Relaxed structures: Sc3Mg on amorphous ZrO2

The learned potential PET-MAD made the oxide and the electrode by melting and quenching. DFT then relaxed the atoms toward forces of 0.1 eV/Å.

A periodic stack of oxide and electrode (Mg12O84Sc37Zr42), relaxed in r2SCAN:
175
Lattice="10.5 0 0 0 10.5 0 0 0 24.978" pbc="T T T"
O 0.589 5.479 0.143
O 10.46 8.128 0.276
Zr 8.08 1.91 0.393
Zr 3.958 0.025 0.454
Zr 3.788 3.398 0.62
O 7.404 4.02 0.785
Zr 6.65 8.717 0.844
O 7.254 0.149 1.091
O 1.843 2.992 1.101
O 9.806 2.964 1.096
O 5.897 6.754 1.143
O 2.051 0.015 1.512
Zr 0.55 6.78 1.602
O 10.056 0.422 1.742
O 4.502 1.72 1.753
O 4.762 9.088 1.788
O 2.364 7.611 1.882
O 3.732 5.045 1.974
O 9.375 5.863 2.31
Zr 4.257 7.141 2.394
Zr 8.411 4.035 2.532
O 7.956 8.473 2.503
Zr 0.831 2.062 2.573
O 7.728 2.055 2.632
Zr 8.351 10.482 2.855
Zr 1.674 9.345 3.185
O 0.076 8.063 3.346
O 10.137 3.352 3.647
Zr 5.353 1.468 3.701
O 2.407 2.848 3.825
O 5.417 3.5 3.902
Zr 8.677 7.024 3.898
O 6.507 10.367 3.891
Zr 3.48 4.558 4.036
O 7.619 5.2 4.036
O 1.095 0.547 4.144
O 4.718 6.369 4.209
O 3.178 8.64 4.202
O 1.675 5.488 4.405
O 8.986 0.192 4.755
O 3.876 0.768 4.909
O 7.492 7.934 5.352
Zr 10.397 4.24 5.514
O 9.806 6.375 5.526
Zr 6.59 3.946 5.608
O 6.373 1.803 5.703
Zr 2.658 2.145 5.892
Zr 7.341 10.066 5.895
O 3.836 3.971 6.022
Zr 1.468 6.902 5.971
Zr 5.492 7.264 6.018
Zr 0.013 0.281 6.081
O 8.543 3.761 6.123
O 1.176 8.941 6.093
O 0.56 2.394 6.238
Zr 3.314 9.616 6.173
O 5.388 9.278 6.398
O 3.411 7.398 6.62
O 6.559 5.685 6.727
O 1.278 4.985 6.972
O 2.072 0.517 7.081
O 9.254 9.337 7.107
Sc 8.673 7.334 7.167
Sc 5.889 1.627 7.654
Sc 3.338 4.141 8.006
Mg 8.313 3.617 8.174
Sc 0.638 8.903 8.314
Mg 0.37 2.23 8.4
Sc 5.678 9.237 8.569
Sc 8.454 0.038 8.714
Sc 0.532 5.607 8.739
Sc 6.276 5.872 8.793
Sc 3.421 7.438 8.766
Sc 3.044 0.897 8.987
Sc 5.659 3.082 10.055
Sc 8.658 8.4 10.836
Sc 8.627 2.33 10.89
Sc 8.852 5.398 10.92
Sc 0.328 0.081 10.999
Sc 3.681 5.23 11.019
Sc 1.157 3.469 11.062
Sc 1.151 7.274 11.095
Sc 6.315 0.231 11.316
Sc 5.744 7.431 11.631
Sc 3.29 9.456 11.744
Mg 3.654 1.902 11.96
Sc 6.419 4.464 12.568
Mg 8.573 0.019 13.476
Mg 0.845 1.665 13.459
Mg 3.088 6.992 13.548
Sc 0.464 5.357 13.627
Sc 8.865 3.233 13.749
Sc 8.257 7.065 13.68
Sc 0.67 8.741 13.744
Mg 3.393 3.874 14.012
Sc 5.99 1.77 14.203
Sc 5.475 9.175 14.158
Mg 3.094 0.628 14.842
Sc 5.559 6.229 14.844
Mg 0.042 10.472 16.059
Sc 7.861 8.892 16.159
Sc 0.899 3.102 16.282
Sc 8.436 5.032 16.375
Mg 2.839 5.54 16.423
Mg 0.167 7.217 16.363
Sc 3.168 8.496 16.455
Sc 8.279 1.736 16.64
Sc 5.455 3.691 16.69
Mg 5.468 0.304 16.944
Sc 5.848 6.922 17.64
O 1.658 6.808 17.729
Sc 2.271 0.622 17.829
O 9.437 6.216 17.963
O 7.411 8.189 18.116
O 1.459 2.924 18.337
Zr 0.497 5.032 18.526
O 3.25 9.222 18.577
O 8.28 1.563 18.822
O 5.382 3.486 18.771
O 5.781 10.402 18.989
O 0.821 0.211 19.108
O 3.529 1.492 19.077
Zr 7.383 3.484 19.114
Zr 7.719 10.066 19.072
Zr 10.328 2.046 19.214
O 4.888 6.511 19.314
Zr 2.949 7.175 19.305
Zr 3.408 3.479 19.41
Zr 8.468 7.001 19.7
O 2.125 5.209 19.909
O 9.232 8.9 19.926
O 9.656 3.87 20.043
O 7.412 5.255 20.188
Zr 4.235 10.483 20.223
O 1.64 8.109 20.622
Zr 0.37 9.699 20.781
O 6.864 7.663 20.93
O 9.966 1.045 21.136
O 2.104 2.962 21.18
O 7.359 2.703 21.311
O 4.388 4.246 21.339
Zr 5.569 6.047 21.259
O 3.551 6.695 21.446
O 9.447 6.559 21.476
O 2.318 10.452 21.474
O 4.554 1.507 21.616
O 7.325 10.254 21.588
O 4.541 9.075 21.708
Zr 8.797 4.528 21.929
Zr 2.378 5.019 22.039
Zr 8.405 1.233 22.375
Zr 2.686 8.441 22.429
Zr 2.603 1.656 22.598
O 6.776 4.75 22.562
O 0.355 4.787 22.599
Zr 5.616 2.946 22.665
Zr 6.397 8.77 22.651
O 0.339 8.998 22.837
O 5.531 6.872 23.14
O 1.848 6.761 23.222
O 9.187 3.001 23.386
Zr 10.314 6.876 23.424
O 2.538 3.771 23.71
O 6.829 1.81 23.797
O 1.044 1.487 23.908
O 8.703 5.67 23.855
O 2.583 9.698 24.118
O 9.134 0.438 24.163
O 4.005 1.73 24.181
O 7.586 8.014 24.202
O 5.147 4.213 24.339
O 5.432 9.61 24.312
Zr 0.476 3.559 24.403
Zr 6.746 5.677 24.459
Zr 0.47 10.168 24.746

A periodic stack of oxide and electrode (Mg12O84Sc37Zr42), relaxed in r2SCAN:
175
Lattice="10.5 0 0 0 10.5 0 0 0 25.028" pbc="T T T"
O 4.62 0.211 0.022
Zr 3.403 9.148 0.083
Zr 6.261 6.788 0.205
Zr 8.258 9.637 0.177
Zr 8.057 2.894 0.262
Zr 2.111 6.103 0.352
O 0.558 1.517 0.552
O 6.083 2.228 0.746
O 4.242 7.124 0.77
Zr 2.146 2.818 0.874
O 6.562 4.895 1.068
O 8.402 1.035 1.152
O 8.04 7.165 1.202
O 6.552 9.348 1.319
O 2.102 8.027 1.386
Zr 5.01 3.839 1.826
O 0.351 6.148 1.755
O 3.673 1.876 1.949
O 2.684 4.622 1.871
Zr 5.556 0.581 2.007
Zr 8.966 5.549 2.049
O 9.391 9.367 1.977
O 8.979 3.326 2.262
O 3.932 9.753 2.347
Zr 10.088 1.028 2.364
O 1.27 2.39 2.809
O 1.102 10.218 2.795
O 5.94 7.187 2.903
Zr 0.585 8.13 2.876
Zr 3.89 7.747 2.958
Zr 7.598 8.496 3.035
O 5.848 2.443 3.132
Zr 2.652 0.861 3.561
O 9.224 7.179 3.563
O 6.599 10.255 3.617
O 4.719 4.782 3.659
O 2.264 6.642 3.651
O 7.702 5.002 3.808
Zr 1.99 4.565 3.974
O 9.36 1.321 4.306
Zr 8.709 3.337 4.463
O 0.035 4.381 4.457
O 3.009 3.011 4.725
Zr 6.144 6.067 4.705
O 4.322 0.841 4.839
Zr 5.063 2.906 4.948
O 0.612 8.321 4.984
O 4.444 7.409 5.056
Zr 7.447 0.274 5.328
O 7.051 7.941 5.327
O 1.625 0.736 5.365
O 7.154 2.279 5.378
Zr 2.434 7.677 5.67
Zr 9.209 8.034 5.683
O 5.794 4.535 5.995
O 1.99 5.534 5.959
O 8.922 5.997 6.277
Zr 10.445 1.053 6.398
O 9.628 2.974 6.534
O 9.043 10.013 6.491
Sc 0.078 4.893 6.562
Zr 3.212 0.802 6.681
O 3.483 9.286 6.735
Sc 5.46 8.439 6.767
O 4.757 2.257 7.082
O 6.433 10.285 7.078
Sc 5.36 4.177 7.873
Mg 2.56 5.779 8.076
Sc 8.072 6.314 8.07
Sc 8.21 9.788 8.497
Sc 5.651 1.066 8.573
Sc 9.069 2.744 8.602
Mg 0.253 7.853 8.793
Mg 3.197 8.939 8.882
Mg 1.878 2.967 9.028
Mg 0.568 0.33 9.37
Sc 5.228 6.755 9.611
Sc 10.42 5.145 10.079
Sc 7.304 4.65 10.302
Sc 5.905 9.433 10.93
Mg 3.104 0.747 10.973
Sc 4.647 3.497 10.961
Sc 7.369 1.641 11.055
Mg 2.762 5.989 11.284
Sc 8.411 7.337 11.27
Sc 0.107 2.464 11.679
Sc 1.284 8.527 11.765
Sc 9.24 10.188 12.009
Sc 5.574 6.112 12.725
Sc 8.177 3.865 13.02
Mg 0.295 5.644 13.019
Sc 5.09 1.215 13.271
Sc 3.948 8.992 13.337
Sc 2.819 3.61 13.38
Sc 6.98 9.007 13.718
Sc 1.481 0.562 13.755
Sc 8.185 1.284 14.516
Sc 8.229 6.409 14.468
Sc 2.838 6.669 14.461
Sc 10.141 8.774 14.691
Mg 0.284 3.155 15.004
Sc 5.595 3.769 14.964
Sc 3.331 1.613 15.892
Mg 0.393 5.932 15.97
Mg 5.214 9.852 16.071
Sc 5.571 6.784 16.156
Sc 2.144 9.135 16.308
Sc 8.168 4.132 16.467
Sc 2.991 4.549 16.485
Mg 7.971 9.059 16.931
Sc 10.21 0.735 17.102
Zr 6.455 1.565 17.926
O 8.325 0.548 18.166
O 5.329 6.869 18.246
Sc 3.209 7.11 18.221
O 7.502 3.53 18.297
Sc 10.401 7.341 18.408
O 3.313 4.973 18.463
Zr 5.518 4.772 18.676
O 4.978 2.768 18.915
O 0.435 0.337 19.03
Zr 5.66 8.826 19.116
O 7.846 8.469 19.151
O 0.151 3.379 19.438
O 5.688 0.334 19.501
O 1.623 6.865 19.518
O 9.472 5.796 19.581
Zr 1.563 4.862 19.672
Zr 9.078 10.209 19.885
Zr 8.664 3.808 20.024
O 3.787 8.304 19.976
Zr 1.858 9.211 20.053
O 6.975 5.374 20.194
O 2.82 0.574 20.328
O 10.179 8.458 20.276
Zr 1.008 1.78 20.493
Zr 4.443 1.77 20.579
O 2.615 3.181 20.566
Zr 8.204 7.022 20.629
O 9.223 1.758 20.711
O 6.824 2.788 20.906
O 4.494 5.451 21.006
O 6.119 7.971 21.192
O 7.838 10.143 21.516
O 0.574 10.42 21.662
O 1.057 5.029 21.774
O 2.083 8.06 21.826
Zr 3.943 7.133 21.932
Zr 6.154 4.517 22.04
O 8.571 4.48 21.99
O 5.25 0.758 22.25
Zr 7.835 1.616 22.318
O 4.467 3.181 22.299
O 0.901 2.507 22.364
O 9.289 7.036 22.365
Zr 6.208 9.423 22.699
Zr 2.532 3.915 22.765
Zr 0.329 8.418 22.756
Zr 10.044 5.244 23.267
O 3.087 5.893 23.44
O 6.036 5.927 23.417
O 4.465 8.494 23.407
O 6.753 3.055 23.53
Zr 0.707 0.938 23.649
O 9.211 2.098 23.732
O 7.138 0.383 23.914
O 9.817 9.77 23.913
O 2.66 1.908 23.99
Zr 4.921 1.964 24.041
O 7.199 8.266 24.017
O 1.857 9.674 24.043
O 0.624 6.887 24.108
O 1.278 4.296 24.504
O 4.034 3.661 24.984
O 9.022 4.743 24.975

A periodic stack of oxide and electrode (Mg12O84Sc37Zr42), relaxed in r2SCAN:
175
Lattice="10.5 0 0 0 10.5 0 0 0 25.9058" pbc="T T T"
Zr 2.392 4.025 0.2
Zr 3.427 7.529 0.224
O 2.244 0.679 0.256
Zr 9.584 4.389 0.307
Zr 6.636 5.831 0.38
Zr 8.458 9.495 0.437
O 8.362 2.7 0.469
O 3.988 5.556 0.525
O 0.838 5.488 0.782
O 1.584 8.384 0.871
O 4.131 9.335 0.928
O 10.241 0.185 1.019
Zr 6.559 2.206 1.371
O 6.879 8.536 1.397
O 9.389 8.069 1.494
O 5.961 4.079 1.56
O 4.863 1.154 1.697
O 8.317 5.364 1.729
O 7.668 0.359 1.833
Zr 1.902 10.123 2.002
O 2.93 3.798 2.179
Zr 0.614 7.014 2.201
O 10.166 3.389 2.356
O 6.095 6.289 2.407
O 3.062 7.044 2.42
Zr 9.481 1.505 2.507
Zr 5.572 9.796 2.46
Zr 4.288 5.327 2.698
O 1.097 1.242 3.051
Zr 7.799 7.556 3.076
O 7.625 2.524 3.158
O 3.498 9.941 3.448
Zr 1.399 3.389 3.51
Zr 7.268 4.569 3.453
O 1.105 8.722 3.507
O 9.716 6.909 3.678
O 1.291 5.38 3.828
O 5.675 8.357 3.838
O 5.363 4.086 3.997
O 5.942 0.426 4.272
Zr 3.052 7.932 4.359
O 9.379 1.183 4.515
O 7.421 6.218 4.627
O 3.087 2.737 4.725
O 3.973 6.086 4.733
O 8.193 8.812 4.65
Zr 3.996 0.94 4.989
Zr 10.167 8.241 5.208
Zr 7.545 1.845 5.296
O 0.607 3.354 5.436
O 7.836 3.873 5.423
O 1.582 7.352 5.651
Zr 6.185 9.163 5.697
Zr 4.385 4.015 5.775
Zr 0.495 1.28 5.937
O 2.314 0.269 5.96
Zr 0.968 5.36 6.019
O 4.071 8.555 6.049
O 5.449 2.273 6.131
O 10.205 9.859 6.378
O 9.722 6.607 6.547
O 7.285 0.192 6.613
Zr 7.55 5.691 6.613
O 2.821 4.966 6.831
O 5.628 5.121 6.95
O 6.464 7.555 6.975
Sc 4.292 6.724 7.06
Sc 3.245 9.877 7.588
Sc 5.804 1.155 7.869
Sc 8.921 10.487 7.855
Mg 8.586 3.105 8.246
Sc 10.127 6.766 8.687
Mg 2.177 4.669 8.81
Sc 6.564 8.21 8.921
Mg 0.521 1.942 9.007
Mg 7.686 5.515 9.92
Sc 2.883 7.5 10.019
Sc 3.227 1.856 10.163
Sc 0.812 9.868 10.423
Sc 5.023 10.115 10.414
Sc 8.063 0.957 10.644
Sc 10.313 4.15 10.932
Mg 5.912 3.341 11.033
Sc 8.596 8.294 11.076
Sc 5.403 6.938 11.89
Sc 2.904 4.574 11.967
Sc 0.719 7.01 12.119
Sc 3.094 9.383 12.508
Sc 1.228 1.85 12.603
Sc 8.287 5.754 12.966
Sc 4.475 1.56 13.114
Sc 6.534 9.665 13.091
Mg 9.559 10.197 13.26
Sc 8.055 2.519 13.448
Sc 5.379 4.386 14.085
Sc 0.538 4.481 14.179
Sc 3.131 6.833 14.321
Sc 9.886 7.563 15.046
Sc 1.527 10.226 14.996
Sc 6.423 7.179 15.146
Sc 4.437 9.714 15.416
Sc 2.851 2.545 15.642
Sc 9.774 1.913 15.965
Mg 6.091 2.003 16.04
Sc 8.345 4.883 15.976
Mg 7.778 9.917 16.028
Mg 3.998 5.223 16.821
Mg 0.775 5.099 17.115
Mg 2.127 7.806 17.054
Sc 0.217 9.879 17.781
Sc 5.155 7.765 17.973
Mg 0.99 2.472 18.271
Sc 6.41 4.294 18.476
Sc 8.211 7.335 18.608
Sc 3.725 0.955 18.659
O 1.347 8.488 18.912
O 0.98 4.498 19.029
O 4.266 9.463 19.001
O 9.236 9.257 19.052
Zr 9.063 1.208 19.555
O 7.766 3.008 19.649
O 7.264 5.671 19.648
O 6.543 8.091 19.551
O 2.462 2.19 19.731
Zr 2.924 4.283 19.657
Zr 9.313 4.566 19.682
O 9.713 6.692 19.882
Zr 3.035 8.086 20.055
O 7.278 0.48 20.162
O 5.209 4.004 20.293
O 4.865 1.112 20.4
Zr 5.788 9.714 20.485
O 10.21 2.683 20.621
O 3.241 6.077 20.629
Zr 10.414 8.439 20.551
Zr 5.5 6.242 20.771
Zr 6.354 2.319 20.991
Zr 1.252 1.236 21.135
O 2.422 10.077 21.182
O 9.977 10.487 21.333
O 1.907 4.099 21.676
O 1.625 7.732 21.748
O 4.573 8.301 21.717
O 8.744 4.777 21.795
O 9.303 8.173 22.35
O 8.017 1.688 22.436
O 6.655 9.801 22.39
Zr 10.46 3.746 22.466
O 6.845 6.843 22.517
Zr 2.349 5.905 22.6
O 4.523 5.56 22.662
O 5.744 2.731 22.925
Zr 8.589 10.123 22.864
Zr 2.581 9.167 23.049
O 0.751 1.929 23.117
Zr 8.785 6.326 23.129
O 0.307 5.71 23.153
Zr 5.882 8.267 23.553
Zr 4.692 4.074 23.936
O 1.031 9.916 23.929
O 4.259 9.84 24.077
Zr 7.577 2.488 24.229
O 9.211 3.722 24.198
O 2.672 4.688 24.247
O 2.834 7.443 24.163
O 7.728 8.834 24.499
O 8.986 0.615 24.647
O 6.434 4.293 24.898
Zr 0.519 1.053 25.008
O 8.444 6.024 25.174
O 3.813 2.679 25.302
O 5.483 7.284 25.296
O 6.265 1.316 25.371
Zr 4.265 0.691 25.634
O 0.706 2.98 25.781
